Relaxed structures from a DFT study of these cases:
- a 2-atom Al cluster on Ti(0001)
- a single Al adatom on Ti(0001)
- a 3-atom Al cluster on Ti(0001)
- a 4-atom Al cluster on Ti(0001)
- a 5-atom Al cluster on Ti(0001)
- a 6-atom Al cluster on Ti(0001)

They can include metastable forms and reference structures, such as a clean host or a free molecule. Learned potentials proposed many of the starting structures, and made any amorphous part.

A slab (Al6Ti64, net moment 10.3 μB), relaxed in PBEsol with the first 32 atoms held:
70
Lattice="11.6044 0 0 5.8022 10.0497 0 0 0 25.1666" pbc="T T F"
Ti 0 0 1.982
Ti 2.901 0 1.982
Ti 5.802 0 1.982
Ti 8.703 0 1.982
Ti 1.45 2.512 1.982
Ti 4.352 2.512 1.982
Ti 7.253 2.512 1.982
Ti 10.154 2.512 1.982
Ti 2.901 5.025 1.982
Ti 5.802 5.025 1.982
Ti 8.703 5.025 1.982
Ti 11.604 5.025 1.982
Ti 4.352 7.537 1.982
Ti 7.253 7.537 1.982
Ti 10.154 7.537 1.982
Ti 13.055 7.537 1.982
Ti 2.901 1.675 4.273
Ti 5.802 1.675 4.273
Ti 8.703 1.675 4.273
Ti 11.604 1.675 4.273
Ti 4.352 4.187 4.273
Ti 7.253 4.187 4.273
Ti 10.154 4.187 4.273
Ti 13.055 4.187 4.273
Ti 5.802 6.7 4.273
Ti 8.703 6.7 4.273
Ti 11.604 6.7 4.273
Ti 14.506 6.7 4.273
Ti 7.253 9.212 4.273
Ti 10.154 9.212 4.273
Ti 13.055 9.212 4.273
Ti 15.956 9.212 4.273
Ti 1.436 2.467 6.546
Ti 7.221 2.55 6.546
Ti 10.202 7.548 6.546
Ti 4.368 2.548 6.568
Ti 10.359 2.604 6.644
Ti 8.68 4.803 6.643
Ti 2.992 5.074 6.601
Ti 11.425 5.158 6.644
Ti 7.167 7.592 6.601
Ti 14.503 9.949 6.601
Ti 8.665 10.048 6.568
Ti 11.628 10.018 6.568
Ti 4.352 7.538 6.734
Ti 11.533 0.092 6.787
Ti 5.918 5.042 6.786
Ti 13.013 7.432 6.787
Ti 8.827 1.694 8.572
Ti 12.978 4.285 8.572
Ti 8.658 6.584 8.571
Ti 5.844 1.631 8.69
Ti 2.919 1.734 8.69
Ti 10.094 9.2 8.69
Ti 4.302 4.15 8.886
Ti 14.515 6.62 8.937
Ti 5.867 6.749 8.937
Ti 7.311 9.188 8.884
Ti 15.881 9.244 8.937
Ti 13.048 9.276 8.885
Ti 10.154 4.189 9.013
Ti 11.838 1.786 9.06
Ti 7.233 3.931 9.059
Ti 11.391 6.848 9.059
Al 7.588 1.332 10.792
Al 2.306 3.394 10.793
Al 8.962 7.836 10.793
Al 2.825 0.428 11.022
Al 4.761 2.363 11.023
Al 11.27 9.769 11.022

A slab (Al6Ti64, net moment 10.9 μB), relaxed in PBEsol with the first 32 atoms held:
70
Lattice="11.6044 0 0 5.8022 10.0497 0 0 0 25.1666" pbc="T T F"
Ti 0 0 1.982
Ti 2.901 0 1.982
Ti 5.802 0 1.982
Ti 8.703 0 1.982
Ti 1.45 2.512 1.982
Ti 4.352 2.512 1.982
Ti 7.253 2.512 1.982
Ti 10.154 2.512 1.982
Ti 2.901 5.025 1.982
Ti 5.802 5.025 1.982
Ti 8.703 5.025 1.982
Ti 11.604 5.025 1.982
Ti 4.352 7.537 1.982
Ti 7.253 7.537 1.982
Ti 10.154 7.537 1.982
Ti 13.055 7.537 1.982
Ti 2.901 1.675 4.273
Ti 5.802 1.675 4.273
Ti 8.703 1.675 4.273
Ti 11.604 1.675 4.273
Ti 4.352 4.187 4.273
Ti 7.253 4.187 4.273
Ti 10.154 4.187 4.273
Ti 13.055 4.187 4.273
Ti 5.802 6.7 4.273
Ti 8.703 6.7 4.273
Ti 11.604 6.7 4.273
Ti 14.506 6.7 4.273
Ti 7.253 9.212 4.273
Ti 10.154 9.212 4.273
Ti 13.055 9.212 4.273
Ti 15.956 9.212 4.273
Ti 7.181 2.395 6.576
Ti 1.445 2.459 6.563
Ti 10.147 2.554 6.611
Ti 8.783 4.959 6.645
Ti 2.998 5.126 6.562
Ti 5.688 5.129 6.6
Ti 11.62 5.055 6.566
Ti 10.081 7.575 6.607
Ti 13.085 7.577 6.59
Ti 5.805 9.991 6.638
Ti 8.771 0.072 6.713
Ti 7.243 7.454 6.674
Ti 15.97 7.694 6.688
Ti 8.691 10.011 6.688
Ti 4.338 2.666 6.764
Ti 11.477 10.011 6.795
Ti 7.062 4.165 8.596
Ti 13.288 4.175 8.593
Ti 11.616 6.832 8.693
Ti 2.87 1.639 8.807
Ti 11.617 1.594 8.766
Ti 8.699 1.939 8.849
Ti 14.514 6.768 8.802
Ti 13.088 9.234 8.839
Ti 5.794 1.73 8.885
Ti 10.54 4.189 8.905
Ti 8.66 6.531 8.864
Ti 5.732 6.713 8.87
Ti 7.219 9.133 8.869
Ti 10.036 9.028 9.004
Ti 15.922 9.366 8.994
Ti 4.281 4.279 9.071
Al 8.571 4.286 10.787
Al 12.764 5.6 10.795
Al 12.776 2.876 10.855
Al 10.228 2.04 11.036
Al 10.234 6.559 11.009
Al 10.906 4.297 12.166

A slab (Al6Ti64, net moment 10.7 μB), relaxed in PBEsol with the first 32 atoms held:
70
Lattice="11.6044 0 0 5.8022 10.0497 0 0 0 25.1666" pbc="T T F"
Ti 0 0 1.982
Ti 2.901 0 1.982
Ti 5.802 0 1.982
Ti 8.703 0 1.982
Ti 1.45 2.512 1.982
Ti 4.352 2.512 1.982
Ti 7.253 2.512 1.982
Ti 10.154 2.512 1.982
Ti 2.901 5.025 1.982
Ti 5.802 5.025 1.982
Ti 8.703 5.025 1.982
Ti 11.604 5.025 1.982
Ti 4.352 7.537 1.982
Ti 7.253 7.537 1.982
Ti 10.154 7.537 1.982
Ti 13.055 7.537 1.982
Ti 2.901 1.675 4.273
Ti 5.802 1.675 4.273
Ti 8.703 1.675 4.273
Ti 11.604 1.675 4.273
Ti 4.352 4.187 4.273
Ti 7.253 4.187 4.273
Ti 10.154 4.187 4.273
Ti 13.055 4.187 4.273
Ti 5.802 6.7 4.273
Ti 8.703 6.7 4.273
Ti 11.604 6.7 4.273
Ti 14.506 6.7 4.273
Ti 7.253 9.212 4.273
Ti 10.154 9.212 4.273
Ti 13.055 9.212 4.273
Ti 15.956 9.212 4.273
Ti 1.481 2.48 6.519
Ti 11.587 0.016 6.587
Ti 7.184 2.45 6.607
Ti 10.137 2.573 6.551
Ti 14.492 5.016 6.57
Ti 8.783 5.057 6.625
Ti 11.568 5.055 6.573
Ti 4.507 7.601 6.624
Ti 12.984 7.591 6.641
Ti 8.757 10.046 6.608
Ti 4.377 2.553 6.694
Ti 5.683 5.094 6.673
Ti 7.274 7.385 6.66
Ti 10.135 7.594 6.732
Ti 14.534 9.967 6.666
Ti 5.803 0.086 6.884
Ti 8.684 1.701 8.741
Ti 11.559 1.78 8.725
Ti 12.949 4.101 8.687
Ti 7.283 4.177 8.685
Ti 14.568 6.8 8.654
Ti 7.294 9.145 8.718
Ti 2.877 1.607 8.794
Al 10.193 4.185 8.824
Ti 4.203 4.25 8.927
Ti 8.755 6.611 8.918
Ti 11.691 6.596 8.884
Ti 16.038 9.27 8.896
Ti 5.823 6.707 8.954
Ti 10.084 9.197 8.955
Ti 13.164 9.175 8.962
Ti 5.779 1.887 9.051
Al 13.713 5.52 10.81
Al 1.24 0.829 10.909
Al 8.788 3.417 10.895
Al 10.163 1.11 11.014
Ti 11.706 3.393 10.999
Al 2.838 3.001 11.064

A slab (Al6Ti64, net moment 10.3 μB), relaxed in r2SCAN+rVV10 with the first 32 atoms held:
70
Lattice="11.712 0 0 5.856 10.1429 0 0 0 25.4" pbc="T T F"
Ti 0 0 2
Ti 2.928 0 2
Ti 5.856 0 2
Ti 8.784 0 2
Ti 1.464 2.535 2
Ti 4.392 2.535 2
Ti 7.32 2.535 2
Ti 10.248 2.535 2
Ti 2.928 5.072 2
Ti 5.856 5.072 2
Ti 8.784 5.072 2
Ti 11.712 5.072 2
Ti 4.392 7.607 2
Ti 7.32 7.607 2
Ti 10.248 7.607 2
Ti 13.176 7.607 2
Ti 2.928 1.691 4.313
Ti 5.856 1.691 4.313
Ti 8.784 1.691 4.313
Ti 11.712 1.691 4.313
Ti 4.392 4.226 4.313
Ti 7.32 4.226 4.313
Ti 10.248 4.226 4.313
Ti 13.176 4.226 4.313
Ti 5.856 6.762 4.313
Ti 8.784 6.762 4.313
Ti 11.712 6.762 4.313
Ti 14.64 6.762 4.313
Ti 7.32 9.297 4.313
Ti 10.248 9.297 4.313
Ti 13.176 9.297 4.313
Ti 16.104 9.297 4.313
Ti 4.382 2.544 6.675
Ti 7.33 2.54 6.671
Ti 5.855 5.086 6.702
Ti 8.773 10.136 6.705
Ti 11.711 10.129 6.677
Ti 14.65 10.134 6.703
Ti 11.712 0.011 6.817
Ti 10.268 2.547 6.774
Ti 13.154 2.549 6.774
Ti 8.808 5.082 6.776
Ti 11.709 5.066 6.811
Ti 14.613 5.082 6.776
Ti 7.33 7.602 6.816
Ti 10.249 7.582 6.773
Ti 13.171 7.578 6.776
Ti 16.093 7.601 6.816
Ti 2.954 1.721 8.921
Ti 5.856 1.691 8.879
Ti 8.757 1.714 8.919
Ti 4.384 4.199 8.923
Ti 7.329 4.189 8.916
Ti 10.279 9.303 8.927
Ti 13.141 9.302 8.924
Ti 10.232 4.214 9.01
Ti 13.185 4.215 9.006
Ti 5.857 6.687 9.013
Ti 11.709 6.769 9
Ti 7.387 9.338 9.017
Ti 16.037 9.335 9.015
Ti 11.711 1.682 9.058
Ti 8.779 6.767 9.059
Ti 14.646 6.765 9.06
Al 3.195 0.181 11.126
Al 8.514 0.162 11.124
Al 5.879 4.761 11.124
Al 5.854 0.095 11.203
Al 4.477 2.503 11.205
Al 7.248 2.492 11.203

A slab (Al6Ti64, net moment 11.7 μB), relaxed in RPBE with the first 32 atoms held:
70
Lattice="11.8676 0 0 5.9338 10.2777 0 0 0 25.7376" pbc="T T F"
Ti 0 0 2.027
Ti 2.967 0 2.027
Ti 5.934 0 2.027
Ti 8.9 0 2.027
Ti 1.483 2.569 2.027
Ti 4.451 2.569 2.027
Ti 7.418 2.569 2.027
Ti 10.384 2.569 2.027
Ti 2.967 5.139 2.027
Ti 5.934 5.139 2.027
Ti 8.9 5.139 2.027
Ti 11.867 5.139 2.027
Ti 4.451 7.708 2.027
Ti 7.418 7.708 2.027
Ti 10.384 7.708 2.027
Ti 13.351 7.708 2.027
Ti 2.967 1.713 4.37
Ti 5.934 1.713 4.37
Ti 8.9 1.713 4.37
Ti 11.867 1.713 4.37
Ti 4.451 4.282 4.37
Ti 7.418 4.282 4.37
Ti 10.384 4.282 4.37
Ti 13.351 4.282 4.37
Ti 5.934 6.852 4.37
Ti 8.9 6.852 4.37
Ti 11.867 6.852 4.37
Ti 14.835 6.852 4.37
Ti 7.418 9.421 4.37
Ti 10.384 9.421 4.37
Ti 13.351 9.421 4.37
Ti 16.318 9.421 4.37
Ti 4.434 2.578 6.735
Ti 7.433 2.578 6.735
Ti 11.868 10.258 6.735
Ti 10.412 2.587 6.827
Ti 13.323 2.586 6.827
Ti 5.934 5.15 6.76
Ti 11.868 5.138 6.82
Ti 8.931 5.154 6.828
Ti 14.805 5.154 6.828
Ti 10.384 7.674 6.827
Ti 13.35 7.675 6.827
Ti 8.892 10.272 6.76
Ti 14.844 10.271 6.76
Ti 11.867 0.016 6.871
Ti 7.431 7.699 6.871
Ti 16.305 7.699 6.871
Ti 5.933 1.711 8.945
Ti 2.967 1.746 8.998
Ti 8.9 1.745 8.998
Ti 4.423 4.264 8.997
Ti 7.444 4.265 8.998
Ti 10.414 9.404 8.998
Ti 13.322 9.405 8.998
Ti 11.867 1.712 9.119
Ti 10.403 4.293 9.054
Ti 13.332 4.292 9.054
Ti 5.934 6.768 9.076
Ti 11.868 6.83 9.053
Ti 8.9 6.852 9.12
Ti 14.835 6.852 9.119
Ti 7.488 9.462 9.074
Ti 16.246 9.462 9.076
Al 3.229 0.151 11.217
Al 8.637 0.151 11.218
Al 5.934 4.835 11.219
Al 5.933 0.081 11.294
Al 4.521 2.527 11.294
Al 7.345 2.527 11.293

A slab (Al6Ti64, net moment 7.8 μB), relaxed in r2SCAN+rVV10 with the first 32 atoms held:
70
Lattice="11.712 0 0 5.856 10.1429 0 0 0 25.4" pbc="T T F"
Ti 0 0 2
Ti 2.928 0 2
Ti 5.856 0 2
Ti 8.784 0 2
Ti 1.464 2.535 2
Ti 4.392 2.535 2
Ti 7.32 2.535 2
Ti 10.248 2.535 2
Ti 2.928 5.072 2
Ti 5.856 5.072 2
Ti 8.784 5.072 2
Ti 11.712 5.072 2
Ti 4.392 7.607 2
Ti 7.32 7.607 2
Ti 10.248 7.607 2
Ti 13.176 7.607 2
Ti 2.928 1.691 4.313
Ti 5.856 1.691 4.313
Ti 8.784 1.691 4.313
Ti 11.712 1.691 4.313
Ti 4.392 4.226 4.313
Ti 7.32 4.226 4.313
Ti 10.248 4.226 4.313
Ti 13.176 4.226 4.313
Ti 5.856 6.762 4.313
Ti 8.784 6.762 4.313
Ti 11.712 6.762 4.313
Ti 14.64 6.762 4.313
Ti 7.32 9.297 4.313
Ti 10.248 9.297 4.313
Ti 13.176 9.297 4.313
Ti 16.104 9.297 4.313
Ti 7.252 2.445 6.689
Ti 1.476 2.5 6.678
Ti 10.209 2.578 6.738
Ti 8.865 5.022 6.732
Ti 5.796 5.124 6.74
Ti 11.721 5.078 6.656
Ti 3.016 5.174 6.709
Ti 13.2 7.636 6.72
Ti 8.806 0.057 6.841
Ti 4.353 2.619 6.836
Ti 7.343 7.533 6.788
Ti 10.187 7.618 6.761
Ti 16.115 7.727 6.821
Ti 5.85 10.1 6.764
Ti 8.783 10.141 6.805
Ti 11.621 10.09 6.837
Ti 7.27 4.206 8.774
Ti 13.341 4.251 8.755
Ti 11.724 1.664 8.899
Ti 11.752 6.817 8.865
Ti 2.884 1.664 9.014
Ti 5.808 1.665 8.985
Ti 8.747 1.904 9.019
Ti 8.749 6.579 9.034
Ti 5.809 6.781 8.999
Ti 14.636 6.835 8.986
Ti 7.295 9.232 8.974
Ti 13.159 9.347 9.007
Ti 4.363 4.262 9.11
Ti 10.595 4.255 9.071
Ti 10.161 9.144 9.124
Ti 16.067 9.451 9.134
Al 12.808 2.937 11.025
Al 8.697 4.314 11.046
Al 12.808 5.59 11.004
Al 10.305 2.065 11.202
Al 10.336 6.54 11.19
Al 10.979 4.293 12.38

A slab (Al6Ti64, net moment 9.9 μB), relaxed in RPBE with the first 32 atoms held:
70
Lattice="11.8676 0 0 5.9338 10.2777 0 0 0 25.7376" pbc="T T F"
Ti 0 0 2.027
Ti 2.967 0 2.027
Ti 5.934 0 2.027
Ti 8.9 0 2.027
Ti 1.483 2.569 2.027
Ti 4.451 2.569 2.027
Ti 7.418 2.569 2.027
Ti 10.384 2.569 2.027
Ti 2.967 5.139 2.027
Ti 5.934 5.139 2.027
Ti 8.9 5.139 2.027
Ti 11.867 5.139 2.027
Ti 4.451 7.708 2.027
Ti 7.418 7.708 2.027
Ti 10.384 7.708 2.027
Ti 13.351 7.708 2.027
Ti 2.967 1.713 4.37
Ti 5.934 1.713 4.37
Ti 8.9 1.713 4.37
Ti 11.867 1.713 4.37
Ti 4.451 4.282 4.37
Ti 7.418 4.282 4.37
Ti 10.384 4.282 4.37
Ti 13.351 4.282 4.37
Ti 5.934 6.852 4.37
Ti 8.9 6.852 4.37
Ti 11.867 6.852 4.37
Ti 14.835 6.852 4.37
Ti 7.418 9.421 4.37
Ti 10.384 9.421 4.37
Ti 13.351 9.421 4.37
Ti 16.318 9.421 4.37
Ti 1.486 2.517 6.744
Ti 11.871 5.15 6.725
Ti 3.058 5.227 6.749
Ti 7.363 2.463 6.759
Ti 10.353 2.61 6.784
Ti 8.979 5.093 6.799
Ti 5.854 5.192 6.771
Ti 7.422 7.64 6.843
Ti 10.323 7.737 6.79
Ti 13.388 7.721 6.779
Ti 5.93 10.221 6.82
Ti 8.959 0.057 6.881
Ti 4.416 2.663 6.894
Ti 16.324 7.816 6.852
Ti 11.776 10.228 6.905
Ti 8.912 10.266 6.861
Ti 7.316 4.262 8.835
Ti 13.525 4.295 8.832
Ti 11.888 6.927 8.932
Ti 11.858 1.663 8.99
Ti 14.841 6.898 9.048
Ti 13.361 9.447 9.044
Ti 2.923 1.693 9.071
Ti 5.899 1.714 9.056
Ti 8.891 1.916 9.086
Ti 10.722 4.291 9.123
Ti 8.879 6.697 9.088
Ti 5.893 6.845 9.055
Ti 7.413 9.36 9.063
Ti 4.421 4.329 9.178
Ti 10.304 9.269 9.187
Ti 16.302 9.52 9.167
Al 12.989 2.973 11.123
Al 8.788 4.408 11.094
Al 12.976 5.681 11.088
Al 10.439 2.121 11.316
Al 10.467 6.67 11.286
Al 11.115 4.384 12.502
